Crystal record: CsK3IBr3 (Pm-3m)

CsK3IBr3 was derived from CsRb3ClBr3 (Pm-3m; itself a randomly generated crystal) by replacing Rb by K, then replacing Cl by I.

VASP relaxed the cell in PBEsol, with PBE PAW potentials (K_sv, Br, I, Cs_sv), a 520 eV cutoff, Gaussian smearing of 0.02 eV. That geometry also served for G0W0@PBE (VASP). A copy was also relaxed with the machine-learned potential PET-MAD-S 1.6.

Computing times, on virtual CPUs of a shared server
Method | k-points | One run
PBEsol (VASP) | 4×4×4 | not given
r2SCAN (GPAW) | 4×4×4 | 3.5 min on 2 CPUs
HSE06@PBE (GPAW) | 2×2×2 | 53 s on 2 CPUs
G0W0@PBE (VASP) | 2×2×2 | not given
PET-MAD-S 1.6 | n/a | under 1 s on 1 CPU
One run is the wall time to compute the 8-atom cell from scratch, at fixed geometry with those k-points, plus any analysis of its bands, orbitals and charges, which differs between methods.

The G0W0@PBE gap is rough, as its k-mesh is coarse. Spin-orbit coupling is left out of the properties listed below, though the crystal holds I. The formation energy's elemental references include the Br2 molecule and the I2 molecule.

The crystal is cubic, Pm-3m (No. 221), with a = 6.886 Å. Its sites are I 1a (0, 0, 0); Br 3c (0, 1/2, 1/2); K 3d (0, 0, 1/2); Cs 1b (1/2, 1/2, 1/2). Cs has 6 Br at 3.44 Å; K has 4 Br at 3.44 and 2 I at 3.44 Å.

Band gap (eV): PBEsol gives 4.02, G0W0@PBE gives 6.62
Formation energy (eV/atom): PBEsol gives −1.780, PET-MAD-S 1.6 gives −2.012
Volume per atom (Å³): PBEsol gives 40.81, PET-MAD-S 1.6 gives 42.09
Bulk modulus (GPa): PBEsol gives 13, PET-MAD-S 1.6 gives 13
Harmonic-mean electron mass (m_e): PBEsol gives 0.363
Long-wavelength refractive index: PBEsol gives 1.64

In PBEsol the gap is direct; the valence edge is mainly Br p.

At 0 K, PBEsol finds a vibration that is very soft or unstable, though local-orbital PBE+D3(BJ) in the program CP2K finds no imaginary vibration at the zone centre.